Relaxed structures from a DFT study of these cases:
- solid SbI3; molecular crystal, 2 formula units per primitive cell
- gaseous SbI3; 2 formula units per primitive cell

They can include metastable forms, forms that only their symmetry keeps from distorting, and reference structures, such as a clean host or a free molecule. Many lattices were held, and may come from another functional.

The crystal (SbI3), relaxed in rev-vdW-DF2 with the lattice free:
{"group": "R-3", "cell": {"a": 7.465, "c": 20.754}, "sites": [["I", "18f", 0.002, 0.6637, 0.4141], ["Sb", "6c", 0, 0, 0.1675]]}
